Relaxed point defects in SiO2 (P3221)

Each is one defect in a periodic cell, named by the atoms that it adds and removes. Nearby atoms may have rearranged, and its site needn't be the most stable one. Unless it was free, the lattice is the bulk crystal's, which may come from another functional.

F in place of one O atom (FO47Si24, charge -1), loosely relaxed in r2SCAN:
72
Lattice="-4.9231 -8.527 0 -9.8461 0 0 0 0 -10.8369" pbc="T T T"
Si -8.402 -6.209 -10.755
Si -6.029 -2.043 -10.832
O -11.883 -6.155 -10.315
O -9.526 -1.849 -10.184
O -4.594 -1.734 -10.176
O -6.973 -5.854 -10.111
O -4.537 -6.791 -9.748
O -2.157 -2.651 -9.737
O -7.063 -2.556 -9.697
O -9.425 -6.69 -9.592
Si -10.936 -6.523 -9.056
Si -8.502 -2.296 -9.018
Si -3.577 -2.294 -9.023
Si -5.843 -6.209 -8.931
O -11.435 -7.901 -8.378
O -4.158 -3.642 -8.401
O -9.039 -3.643 -8.316
O -6.446 -7.571 -8.216
O -3.308 -1.047 -8.015
O -10.996 -5.346 -7.947
O -8.408 -1.128 -7.909
Si -5.337 -4.387 -7.402
Si -7.431 -8.395 -7.254
Si -12.426 -8.498 -7.241
Si -10.069 -4.243 -7.219
F -6.866 -4.976 -6.895
O -5.835 -2.875 -6.8
O -13.391 -7.354 -6.659
O -8.493 -7.377 -6.577
O -11.002 -3.06 -6.632
O -4.372 -4.941 -6.152
O -1.632 -0.539 -6.056
O -9.291 -4.91 -5.974
O -6.641 -0.546 -6.006
Si -3.746 -6.252 -5.493
Si -6.047 -1.974 -5.511
Si -8.64 -6.276 -5.406
Si -1.172 -1.955 -5.448
O -9.541 -1.819 -4.815
O -12.171 -5.982 -4.747
O -4.656 -1.686 -4.731
O -7.273 -6.054 -4.588
O -4.745 -6.848 -4.362
O -7.076 -2.599 -4.403
O -9.694 -6.865 -4.33
O -2.178 -2.424 -4.272
Si -11.113 -6.551 -3.66
Si -8.506 -2.363 -3.7
Si -6.13 -6.574 -3.593
Si -3.635 -2.216 -3.611
O -11.594 -7.95 -3.02
O -9.03 -3.745 -3.045
O -4.124 -3.633 -3.012
O -6.57 -7.966 -2.908
O -10.928 -5.461 -2.472
O -8.423 -1.277 -2.499
O -5.932 -5.459 -2.438
O -3.557 -1.144 -2.393
Si -9.954 -4.334 -1.852
Si -4.992 -4.305 -1.827
Si -7.542 -0.095 -1.847
Si -2.579 -0.035 -1.735
O -13.407 -7.483 -1.209
O -10.865 -3.162 -1.222
O -5.921 -3.186 -1.133
O -8.344 -7.381 -1.04
O -9.01 -4.91 -0.673
O -3.983 -4.93 -0.734
O -6.587 -0.692 -0.686
O -1.645 -0.701 -0.608
Si -13.379 -6.332 -0.066
Si -10.974 -2.1 -0.008

F in place of one O atom (FO47Si24, atomic moments summing to 0.5 μB), loosely relaxed in r2SCAN:
72
Lattice="-4.9231 -8.527 0 -9.8461 0 0 0 0 -10.8369" pbc="T T T"
Si -3.623 -6.206 -10.828
O -7.103 -6.01 -10.264
O -4.6 -1.856 -10.32
O -12.005 -5.966 -10.195
O -9.462 -1.823 -10.204
O -9.559 -6.748 -9.685
O -7.03 -2.616 -9.688
O -2.104 -2.467 -9.71
O -4.633 -6.628 -9.636
Si -6.128 -6.489 -9.077
Si -3.588 -2.244 -9.133
Si -11.019 -6.518 -9.037
Si -8.479 -2.359 -9.036
O -11.566 -7.913 -8.441
O -6.596 -7.876 -8.415
O -9.05 -3.724 -8.396
O -4.053 -3.603 -8.377
O -3.597 -1.055 -8.026
F -6.226 -5.39 -7.94
O -8.384 -1.259 -7.859
O -10.94 -5.439 -7.835
Si -7.575 -8.501 -7.29
Si -7.532 -0.034 -7.255
Si -9.99 -4.293 -7.21
Si -4.295 -3.603 -6.756
O -13.476 -7.493 -6.626
O -8.511 -7.369 -6.625
O -10.918 -3.126 -6.592
O -5.775 -2.986 -6.425
O -4.193 -5.056 -6.098
O -1.756 -0.644 -6.127
O -9.085 -4.892 -6.016
O -6.571 -0.516 -6.048
Si -13.488 -6.396 -5.444
Si -8.553 -6.292 -5.415
Si -1.203 -1.993 -5.444
Si -6.053 -1.847 -5.311
O -12.012 -6.165 -4.831
O -7.081 -6.098 -4.798
O -9.607 -1.707 -4.78
O -4.671 -1.504 -4.541
O -4.619 -6.878 -4.25
O -2.208 -2.483 -4.275
O -7.132 -2.399 -4.251
O -9.542 -6.802 -4.238
Si -11.016 -6.561 -3.625
Si -6.082 -6.602 -3.637
Si -8.598 -2.208 -3.62
Si -3.624 -2.23 -3.543
O -4.206 -3.657 -3.059
O -6.633 -7.972 -2.99
O -9.083 -3.622 -3.014
O -11.533 -7.909 -2.907
O -6.002 -5.481 -2.475
O -10.983 -5.369 -2.526
O -8.548 -1.106 -2.435
O -3.446 -1.271 -2.263
Si -5.102 -4.292 -1.869
Si -10.028 -4.249 -1.864
Si -7.577 -0.002 -1.768
Si -2.567 -0.025 -1.751
O -8.48 -7.424 -1.161
O -6.07 -3.16 -1.248
O -10.92 -3.074 -1.209
O -13.413 -7.379 -1.102
O -9.112 -4.908 -0.706
O -4.129 -4.848 -0.701
O -6.656 -0.676 -0.623
O -1.558 -0.544 -0.596
Si -8.574 -6.268 -0.037
Si -6.094 -2.075 -0.049
Si -10.926 -1.977 -0.02

F in place of one O atom (FO107Si54, charge +1), relaxed in r2SCAN:
162
Lattice="7.3846 -4.2635 -10.8369 0 8.527 -10.8369 7.3846 4.2635 10.8369" pbc="T T T"
O 8.757 5.385 -17.427
O 5.701 3.647 -16.874
Si 6.237 2.254 -16.245
O 7.699 2.503 -15.616
O 7.69 6.012 -15.085
Si 8.704 1.999 -14.453
Si 6.227 6.256 -14.445
Si 11.171 6.255 -14.441
O 8.171 0.614 -13.818
O 5.691 4.876 -13.814
O 10.635 4.875 -13.809
O 8.763 3.113 -13.282
O 6.293 7.38 -13.29
O 11.228 7.38 -13.278
Si 7.232 0.007 -12.656
Si 4.753 4.263 -12.646
Si 9.697 4.262 -12.642
O 6.293 1.146 -12.01
O 3.826 5.417 -12.011
O 8.762 5.411 -12.007
O 8.17 -0.599 -11.476
O 5.686 3.647 -11.475
O 10.631 3.65 -11.472
O 3.238 7.914 -11.466
O 8.167 7.911 -11.48
O 13.094 7.925 -11.456
Si 6.223 2.267 -10.849
Si 3.77 6.527 -10.836
Si 8.693 6.528 -10.839
O 7.691 2.507 -10.217
O 5.233 6.761 -10.201
O 10.157 6.767 -10.199
O 7.72 -2.447 -9.658
O 5.239 1.745 -9.671
O 10.161 1.76 -9.683
O 2.774 6.016 -9.67
O 7.696 6.023 -9.672
O 12.621 6.03 -9.667
Si 6.231 -2.37 -9.152
Si 8.707 2.032 -9.068
Si 3.77 1.993 -9.037
Si 1.312 6.248 -9.035
Si 6.234 6.26 -9.034
Si 11.156 6.259 -9.038
O 8.162 0.622 -8.425
O 5.71 4.872 -8.398
O 10.628 4.88 -8.391
O 3.242 9.141 -8.4
O 8.168 9.137 -8.388
O 13.122 9.187 -8.313
F 6.332 -1.098 -7.916
O 3.841 3.105 -7.868
O 8.761 3.106 -7.867
O 1.377 7.371 -7.872
O 6.295 7.374 -7.864
O 11.232 7.393 -7.879
Si 7.34 0.111 -7.173
Si 4.768 4.263 -7.236
Si 9.696 4.264 -7.222
Si 2.324 8.505 -7.234
Si 7.229 8.521 -7.222
Si 12.136 8.516 -7.181
O 6.292 1.13 -6.57
O 11.214 1.142 -6.582
O 3.839 5.407 -6.59
O 8.756 5.407 -6.588
O 13.682 5.416 -6.588
O 6.298 9.676 -6.586
O 11.215 9.686 -6.581
O 8.162 -0.683 -6.09
O 3.256 -0.61 -6.06
O 5.706 3.64 -6.068
O 10.625 3.643 -6.057
O 0.78 3.652 -6.055
O 3.253 7.906 -6.06
O 8.167 7.909 -6.057
Si 8.711 -2.058 -5.401
Si 3.762 -1.991 -5.403
Si 1.311 2.27 -5.42
Si 6.219 2.282 -5.394
Si 11.159 2.263 -5.417
Si 3.781 6.522 -5.418
Si 8.694 6.525 -5.419
O 5.244 -1.768 -4.798
O 10.16 -1.777 -4.776
O 2.773 2.503 -4.78
O 7.697 2.479 -4.792
O 12.619 2.497 -4.776
O 5.243 6.757 -4.783
O 10.162 6.761 -4.79
O 10.155 1.755 -4.252
O 2.779 6.023 -4.253
O 5.222 1.754 -4.248
O 7.701 6.018 -4.248
O 12.62 6.017 -4.244
O 5.244 10.288 -4.245
O 10.159 10.298 -4.234
Si 3.758 1.997 -3.605
Si 8.697 1.993 -3.609
Si 13.623 1.994 -3.613
Si 6.238 6.256 -3.612
Si 11.153 6.258 -3.615
Si 8.688 10.525 -3.604
O 3.236 0.612 -2.968
O 8.165 0.608 -2.981
O 13.1 0.611 -2.968
O 5.71 4.868 -2.979
O 10.623 4.874 -2.979
O 8.166 9.14 -2.971
O 3.833 3.111 -2.437
O 8.753 3.112 -2.446
O 13.689 3.107 -2.438
O 6.297 7.373 -2.443
O 11.208 7.375 -2.448
O 8.747 11.644 -2.436
Si 2.306 -0.008 -1.801
Si 7.23 -0.003 -1.808
Si 12.165 -0.001 -1.805
Si 4.776 4.261 -1.807
Si 9.678 4.274 -1.815
Si 7.229 8.524 -1.806
O 1.374 1.15 -1.154
O 6.3 1.151 -1.172
O 11.239 1.155 -1.16
O 3.841 5.411 -1.173
O 8.745 5.418 -1.174
O 6.294 9.679 -1.172
O 5.707 3.648 -0.637
O 10.615 3.658 -0.641
O 8.161 7.916 -0.632
Si 1.353 2.294 -0.026
Si 6.239 2.265 -0.002
Si 11.115 2.272 -0.011
Si 3.788 6.53 -0.011
Si 8.689 6.53 0
Si 6.235 10.786 -0.001
O 2.788 2.517 0.646
O 7.702 2.499 0.636
O 5.242 6.764 0.637
O 10.158 6.753 0.632
O 7.694 11.033 0.642
O 12.59 2.532 0.664
O 5.244 1.758 1.171
O 10.155 1.763 1.175
O 7.7 6.023 1.174
Si 3.789 1.995 1.813
Si 8.685 1.996 1.815
Si 6.237 6.26 1.81
O 5.706 4.876 2.448
O 10.645 4.866 2.447
O 8.165 9.133 2.44
O 3.836 3.114 2.978
O 8.759 3.115 2.979
O 6.293 7.377 2.977
Si 4.776 4.263 3.617
Si 9.692 4.266 3.613
Si 7.229 8.526 3.612
O 8.764 5.417 4.248
O 5.706 3.649 4.786
Si 6.239 2.264 5.419
O 7.702 2.501 6.056
O 7.7 6.026 6.586

P in place of one Si atom (O48PSi23, charge -1), loosely relaxed in r2SCAN:
72
Lattice="-4.9231 -8.527 0 -9.8461 0 0 0 0 -10.8369" pbc="T T T"
Si -13.475 -6.31 -10.755
Si -8.659 -6.272 -10.83
Si -6.055 -2.056 -10.827
O -9.525 -2.056 -10.484
O -7.231 -5.928 -10.168
O -4.603 -1.796 -10.169
O -12.069 -6.171 -10.002
O -9.599 -6.897 -9.679
O -4.775 -6.634 -9.691
O -7.088 -2.52 -9.683
O -2.145 -2.527 -9.671
Si -8.571 -2.07 -9.169
Si -6.204 -6.416 -9.015
Si -3.598 -2.286 -9.002
Si -10.988 -6.623 -8.887
O -8.642 -0.556 -8.629
O -6.671 -7.821 -8.377
O -4.123 -3.661 -8.347
O -9.061 -3.292 -8.211
O -11.381 -7.963 -8.102
O -10.77 -5.343 -7.919
O -6.151 -5.272 -7.872
O -3.507 -1.156 -7.852
Si -7.528 -8.518 -7.203
Si -9.942 -4.168 -7.192
Si -5.106 -4.237 -7.186
P -7.548 -0.32 -7.227
O -13.38 -7.61 -6.636
O -8.45 -7.379 -6.537
O -11.003 -3.181 -6.469
O -5.894 -3.023 -6.492
O -4.201 -5.079 -6.14
O -8.987 -4.84 -6.062
O -1.638 -0.624 -6.064
O -6.347 -0.343 -5.735
Si -13.467 -6.454 -5.514
Si -8.512 -6.236 -5.403
Si -10.967 -1.992 -5.376
Si -5.989 -1.853 -5.34
O -12.026 -6.12 -4.871
O -9.475 -1.791 -4.802
O -7.053 -6.021 -4.738
O -4.487 -1.814 -4.721
O -4.618 -6.918 -4.312
O -9.521 -6.719 -4.241
O -7.01 -2.478 -4.206
O -2.046 -2.424 -4.127
Si -11.025 -6.558 -3.687
Si -6.032 -6.584 -3.618
Si -8.487 -2.259 -3.607
Si -3.538 -2.281 -3.534
O -6.615 -7.941 -2.962
O -11.511 -7.881 -2.915
O -4.04 -3.687 -2.935
O -9.051 -3.615 -2.914
O -11.012 -5.366 -2.591
O -8.479 -1.114 -2.464
O -5.869 -5.489 -2.437
O -3.564 -1.167 -2.361
Si -10.108 -4.259 -1.865
Si -4.969 -4.32 -1.781
Si -7.523 -0.013 -1.781
Si -2.622 0.001 -1.776
O -11.142 -3.151 -1.292
O -8.471 -7.357 -1.176
O -13.39 -7.442 -1.072
O -5.937 -3.204 -1.128
O -6.559 -0.687 -0.676
O -9.29 -4.935 -0.636
O -4 -4.908 -0.633
O -1.694 -0.624 -0.609
Si -1.213 -2.077 -0.082

P in place of one Si atom (O48PSi23, atomic moments summing to 0.6 μB), loosely relaxed in r2SCAN:
72
Lattice="-4.9231 -8.527 0 -9.8461 0 0 0 0 -10.8369" pbc="T T T"
Si -13.432 -6.274 -10.826
Si -10.98 -1.97 -10.817
Si -6.075 -1.991 -10.816
O -7 -6.082 -10.285
O -11.958 -6.068 -10.198
O -4.592 -1.797 -10.218
O -9.537 -1.654 -10.158
O -9.446 -6.752 -9.703
O -2.127 -2.496 -9.654
O -4.565 -6.75 -9.625
O -7.075 -2.424 -9.621
Si -10.91 -6.573 -9.065
Si -6.061 -6.539 -9.054
Si -3.602 -2.273 -9.033
Si -8.519 -2.11 -8.988
O -11.311 -8.063 -8.506
O -6.586 -7.912 -8.386
O -4.103 -3.664 -8.383
O -9.075 -3.439 -8.269
O -10.832 -5.432 -7.915
O -6.067 -5.374 -7.933
O -3.572 -1.128 -7.893
O -8.396 -0.896 -7.898
Si -5.068 -4.306 -7.253
Si -7.553 -8.523 -7.238
P -12.412 -8.302 -7.241
Si -10.003 -4.238 -7.21
O -8.461 -7.351 -6.602
O -5.96 -3.134 -6.59
O -11.035 -3.193 -6.542
O -13.58 -7.753 -6.17
O -6.546 -0.569 -6.235
O -4.163 -5.061 -6.148
O -9.046 -4.852 -6.056
O -1.753 -0.662 -6.059
Si -6.094 -1.953 -5.502
Si -8.531 -6.244 -5.426
Si -1.25 -2.044 -5.403
Si -13.508 -6.355 -5.324
O -12.012 -6.04 -4.793
O -7.072 -6.024 -4.765
O -9.648 -1.79 -4.758
O -4.673 -1.701 -4.782
O -7.146 -2.403 -4.369
O -9.542 -6.748 -4.269
O -2.256 -2.543 -4.24
O -4.614 -6.633 -4.056
Si -10.996 -6.502 -3.618
Si -3.714 -2.273 -3.608
Si -8.574 -2.234 -3.647
Si -6.131 -6.516 -3.543
O -11.522 -7.88 -2.967
O -6.639 -7.947 -2.995
O -9.021 -3.633 -2.981
O -4.295 -3.649 -2.993
O -10.913 -5.371 -2.461
O -8.476 -1.124 -2.476
O -3.602 -1.179 -2.425
O -6.142 -5.43 -2.342
Si -12.454 -8.525 -1.816
Si -5.145 -4.293 -1.77
Si -9.955 -4.243 -1.812
Si -2.648 -0.029 -1.821
O -8.492 -7.378 -1.222
O -13.396 -7.407 -1.139
O -6.062 -3.155 -1.097
O -10.86 -3.091 -1.138
O -9.008 -4.867 -0.661
O -4.129 -4.906 -0.664
O -6.577 -0.628 -0.675
O -1.713 -0.618 -0.641
Si -8.481 -6.262 -0.057

P in place of one Si atom (O108PSi53, charge +1), relaxed in r2SCAN:
162
Lattice="7.3846 -4.2635 -10.8369 0 8.527 -10.8369 7.3846 4.2635 10.8369" pbc="T T T"
O 8.85 5.316 -17.426
O 5.693 3.659 -16.891
Si 6.207 2.276 -16.243
O 7.674 2.525 -15.614
O 7.688 5.956 -15.14
Si 6.234 6.234 -14.468
Si 8.668 2.013 -14.447
Si 11.181 6.245 -14.435
O 8.174 0.619 -13.812
O 5.704 4.861 -13.814
O 10.642 4.861 -13.811
O 8.76 3.122 -13.281
O 6.335 7.353 -13.31
O 11.227 7.376 -13.289
Si 7.238 -0.001 -12.643
Si 4.77 4.255 -12.64
Si 9.7 4.262 -12.636
O 6.306 1.148 -12.007
O 3.842 5.413 -11.998
O 8.77 5.419 -12.013
O 8.17 -0.622 -11.472
O 5.705 3.645 -11.472
O 10.631 3.646 -11.47
O 3.254 7.926 -11.474
O 8.175 7.912 -11.479
O 13.087 7.928 -11.47
Si 3.795 6.544 -10.85
Si 8.667 -2.016 -10.838
Si 6.238 2.261 -10.835
Si 8.707 6.531 -10.84
Si 13.618 6.555 -10.819
O 7.7 2.496 -10.198
O 5.249 6.778 -10.201
O 10.17 6.762 -10.205
O 7.674 -2.529 -9.672
O 5.239 1.754 -9.669
O 10.163 1.754 -9.664
O 7.708 6.03 -9.669
O 12.627 6.038 -9.654
O 2.793 6.075 -9.657
Si 6.209 -2.279 -9.041
Si 3.773 1.988 -9.039
Si 8.699 1.994 -9.031
Si 1.332 6.286 -9.045
Si 6.247 6.264 -9.035
Si 11.155 6.258 -9.026
O 8.176 0.602 -8.399
O 5.712 4.88 -8.404
O 10.628 4.872 -8.394
O 8.162 9.137 -8.392
O 13.081 9.129 -8.391
O 3.253 9.145 -8.301
O 6.293 -1.162 -7.875
O 3.836 3.113 -7.876
O 8.76 3.108 -7.861
O 6.287 7.379 -7.862
O 11.206 7.372 -7.855
O 1.464 7.476 -7.863
Si 7.237 -0.021 -7.246
Si 4.786 4.247 -7.244
Si 9.69 4.262 -7.225
P 2.363 8.527 -7.225
Si 7.229 8.526 -7.225
Si 12.135 8.526 -7.224
O 6.324 1.117 -6.568
O 11.221 1.15 -6.574
O 3.847 5.411 -6.608
O 8.753 5.411 -6.587
O 13.676 5.425 -6.574
O 6.287 9.674 -6.589
O 11.207 9.681 -6.594
O 8.197 -0.699 -6.123
O 3.243 -0.611 -6.055
O 5.71 3.634 -6.071
O 10.625 3.652 -6.053
O 3.25 7.907 -6.147
O 8.159 7.914 -6.056
O 0.79 3.659 -6.048
Si 3.77 -1.996 -5.423
Si 8.717 -2.024 -5.403
Si 1.315 2.267 -5.418
Si 6.242 2.255 -5.419
Si 11.157 2.274 -5.41
Si 3.783 6.492 -5.427
Si 8.685 6.528 -5.421
O 5.242 -1.777 -4.795
O 10.177 -1.814 -4.791
O 2.778 2.506 -4.784
O 7.701 2.499 -4.782
O 12.623 2.508 -4.78
O 5.212 6.796 -4.776
O 10.142 6.765 -4.773
O 5.238 1.763 -4.253
O 7.672 6.035 -4.259
O 2.735 6.073 -4.296
O 10.161 1.765 -4.243
O 12.603 6.027 -4.241
O 5.249 10.273 -4.248
O 10.17 10.288 -4.244
Si 3.775 1.999 -3.618
Si 8.697 1.999 -3.61
Si 13.623 2 -3.614
Si 6.224 6.283 -3.602
Si 11.139 6.261 -3.604
Si 8.707 10.521 -3.61
O 3.248 0.615 -2.978
O 8.174 0.607 -2.984
O 13.092 0.616 -2.976
O 5.688 4.898 -2.973
O 10.615 4.874 -2.973
O 8.176 9.14 -2.969
O 3.833 3.116 -2.449
O 8.745 3.111 -2.439
O 13.69 3.114 -2.444
O 6.291 7.404 -2.441
O 11.209 7.378 -2.436
O 8.769 11.634 -2.438
Si 2.315 0 -1.814
Si 7.243 -0.013 -1.817
Si 12.155 0.007 -1.809
Si 4.764 4.263 -1.806
Si 9.68 4.262 -1.805
Si 7.242 8.539 -1.796
O 1.375 1.141 -1.169
O 6.292 1.123 -1.173
O 11.21 1.15 -1.178
O 3.833 5.41 -1.162
O 8.745 5.415 -1.172
O 6.333 9.701 -1.142
O 5.687 3.627 -0.637
O 10.614 3.65 -0.636
O 8.17 7.918 -0.627
Si 6.224 2.242 -0.01
Si 11.139 2.263 -0.007
Si 3.775 6.526 0.006
Si 8.696 6.527 -0.001
O 7.672 2.488 0.647
O 12.604 2.495 0.631
O 5.238 6.762 0.642
O 10.161 6.761 0.632
O 2.735 2.452 0.683
O 7.688 11.094 0.69
O 5.212 1.728 1.163
O 10.143 1.757 1.161
O 7.702 6.026 1.172
Si 3.783 2.034 1.814
Si 8.686 1.996 1.809
Si 6.243 6.271 1.808
O 10.629 4.873 2.442
O 5.712 4.892 2.461
O 8.199 9.225 2.514
O 3.845 3.117 2.993
O 8.753 3.116 2.973
O 6.323 7.409 2.956
Si 4.785 4.279 3.632
Si 9.692 4.263 3.612
Si 7.237 8.547 3.635
O 8.762 5.419 4.247
O 5.709 3.645 4.793
Si 6.246 2.261 5.422
O 7.708 2.493 6.055
O 7.7 6.028 6.585

As in place of one Si atom (AsO48Si23, charge -1), loosely relaxed in r2SCAN:
72
Lattice="-4.9231 -8.527 0 -9.8461 0 0 0 0 -10.8369" pbc="T T T"
Si -8.651 -6.271 -10.814
Si -3.66 -6.278 -10.778
Si -6.079 -1.992 -10.811
O -9.522 -2.235 -10.619
O -4.626 -1.735 -10.154
O -12.071 -6.122 -10.079
O -7.227 -5.904 -10.141
O -9.612 -6.849 -9.658
O -4.763 -6.657 -9.682
O -7.103 -2.509 -9.675
O -2.166 -2.549 -9.726
Si -8.659 -2.246 -9.25
Si -6.188 -6.406 -8.997
Si -3.599 -2.273 -9.024
Si -11.05 -6.645 -8.931
O -8.945 -0.82 -8.599
O -6.669 -7.806 -8.371
O -9.078 -3.555 -8.366
O -4.154 -3.637 -8.369
O -11.496 -8.036 -8.279
O -10.901 -5.436 -7.858
O -3.451 -1.181 -7.85
O -6.112 -5.276 -7.837
Si -9.979 -4.27 -7.236
Si -5.123 -4.171 -7.179
As -7.721 -0.355 -7.16
Si -2.565 -0.009 -7.197
O -13.542 -7.38 -6.704
O -8.436 -7.433 -6.514
O -10.937 -3.168 -6.538
O -5.959 -2.946 -6.541
O -9.023 -4.902 -6.088
O -1.59 -0.636 -6.06
O -4.205 -4.885 -6.047
O -6.294 -0.347 -5.649
Si -3.657 -6.31 -5.499
Si -8.517 -6.273 -5.404
Si -10.912 -2.018 -5.405
Si -5.941 -1.857 -5.297
O -12.01 -6.127 -4.913
O -4.418 -1.898 -4.755
O -9.414 -1.814 -4.834
O -7.065 -6.004 -4.748
O -4.603 -6.782 -4.26
O -9.515 -6.762 -4.237
O -6.961 -2.497 -4.165
O -1.981 -2.477 -4.152
Si -11.029 -6.583 -3.718
Si -6.046 -6.509 -3.598
Si -8.456 -2.271 -3.601
Si -3.468 -2.313 -3.546
O -11.525 -7.885 -2.916
O -6.588 -7.88 -2.942
O -4.006 -3.687 -2.907
O -9.049 -3.618 -2.924
O -11.014 -5.38 -2.641
O -8.482 -1.109 -2.474
O -5.947 -5.39 -2.434
O -3.503 -1.156 -2.413
Si -10.116 -4.286 -1.898
Si -12.48 -8.512 -1.783
Si -7.506 -8.523 -1.779
Si -5.003 -4.256 -1.776
O -11.207 -3.211 -1.354
O -5.94 -3.097 -1.155
O -13.436 -7.393 -1.117
O -8.445 -7.401 -1.116
O -9.29 -4.969 -0.681
O -4.089 -4.868 -0.599
O -1.638 -0.659 -0.646
O -6.622 -0.623 -0.63
Si -11.077 -2.14 -0.147

As in place of one Si atom (AsO48Si23, atomic moments summing to 0.8 μB), loosely relaxed in r2SCAN:
72
Lattice="-4.9231 -8.527 0 -9.8461 0 0 0 0 -10.8369" pbc="T T T"
Si -3.643 -6.285 -10.812
Si -6.086 -2.002 -10.821
O -9.535 -2.039 -10.473
O -7.141 -5.937 -10.181
O -4.631 -1.743 -10.175
O -12.036 -6.104 -10.144
O -9.56 -6.792 -9.672
O -4.689 -6.725 -9.671
O -2.168 -2.523 -9.699
O -7.092 -2.485 -9.642
Si -8.629 -2.3 -9.171
Si -11.01 -6.586 -8.995
Si -6.137 -6.463 -9.021
Si -3.616 -2.264 -9.028
O -11.458 -8.015 -8.362
O -6.66 -7.851 -8.396
O -9.073 -3.633 -8.374
O -4.154 -3.64 -8.384
O -8.874 -0.944 -8.291
O -3.515 -1.164 -7.851
O -10.93 -5.449 -7.85
O -6.061 -5.347 -7.846
Si -10.004 -4.285 -7.22
Si -5.098 -4.22 -7.206
As -7.598 -0.224 -7.182
Si -2.598 -0.002 -7.215
O -13.443 -7.361 -6.67
O -10.954 -3.152 -6.572
O -5.981 -3.02 -6.561
O -8.465 -7.409 -6.545
O -9.063 -4.898 -6.055
O -4.168 -4.879 -6.052
O -1.63 -0.625 -6.073
O -6.39 -0.444 -5.775
Si -8.532 -6.275 -5.401
Si -3.622 -6.273 -5.449
Si -10.953 -2.009 -5.428
Si -5.987 -1.965 -5.322
O -9.449 -1.801 -4.861
O -11.991 -6.084 -4.841
O -7.071 -6.017 -4.763
O -4.499 -1.831 -4.743
O -4.606 -6.788 -4.273
O -9.527 -6.779 -4.232
O -7.018 -2.522 -4.197
O -2.046 -2.478 -4.196
Si -11.012 -6.567 -3.645
Si -6.055 -6.523 -3.611
Si -8.511 -2.282 -3.622
Si -3.514 -2.287 -3.556
O -11.54 -7.924 -2.959
O -6.581 -7.903 -2.963
O -9.094 -3.639 -2.97
O -4.058 -3.664 -2.925
O -10.986 -5.427 -2.505
O -8.503 -1.137 -2.481
O -5.959 -5.405 -2.448
O -3.519 -1.144 -2.416
Si -10.084 -4.271 -1.852
Si -7.522 -8.502 -1.794
Si -5.032 -4.265 -1.783
Si -7.569 -0.008 -1.806
O -11.124 -3.162 -1.293
O -8.452 -7.346 -1.169
O -13.43 -7.398 -1.15
O -5.984 -3.128 -1.143
O -9.189 -4.881 -0.644
O -4.109 -4.88 -0.612
O -6.64 -0.641 -0.645
O -1.678 -0.617 -0.628
Si -1.227 -2.072 -0.099
Si -8.586 -6.235 0
